Tetragonal Ce2SnO from first principles

Ce2SnO was modelled from La2SnO (P4/nmm; itself a constructed crystal) by replacing La by Ce.

How was it computed?
Structure relaxed by PBEsol in the program VASP. Relaxed separately: the machine-learned potential SevenNet-0.

Computing times, on virtual CPUs of a shared Intel Xeon server
Method | k-points | One run
PBEsol (VASP) | 9×9×4 | 5.2 min on 16 CPUs
SevenNet-0 | n/a | under 1 s on 1 CPU
One run is the wall time to compute the 8-atom cell from scratch, at fixed geometry with those k-points, plus any analysis of its bands, orbitals and charges, which differs between methods.

PBEsol: Without U the 4f levels lie too near the Fermi level. The density of states is a broadened average over interpolated bands, and can be 20% or more from the value at the Fermi level itself. The spins were started parallel, and another order may lie lower.

Where are the atoms?
The crystal is tetragonal (P4/nmm). Its primitive cell in fractional coordinates:
a, b, c = 4.575, 4.575, 8.94 Å; α, β, γ = 90°, 90°, 90°
O 0.5 0 0.0868
O 0 0.5 0.9132
Sn 0.5 0 0.7095
Sn 0 0.5 0.2905
Ce 0 0 0
Ce 0.5 0.5 0
Ce 0.5 0 0.3422
Ce 0 0.5 0.6578

What does the calculation predict?
Property | PBEsol | SevenNet-0
Formation energy (eV/atom) | −1.729 | −1.799
Spin moment per atom (μB) | 0.41 | n/a
Volume per atom (Å³) | 23.39 | 24.25
Bulk modulus (GPa) | n/a | 67
Density of states at E_F (states/eV per atom) | 3.47 | n/a

It has no band gap in PBEsol, and the states at the Fermi level are mainly Ce f. OFR2 in the program VASP has no result, as it failed a test of convergence. r2SCAN in the program GPAW has no result, as it didn't converge within the allowed steps.

What is known of its stability?
At 0 K, SevenNet-0 finds no imaginary vibration in a supercell of 32 atoms.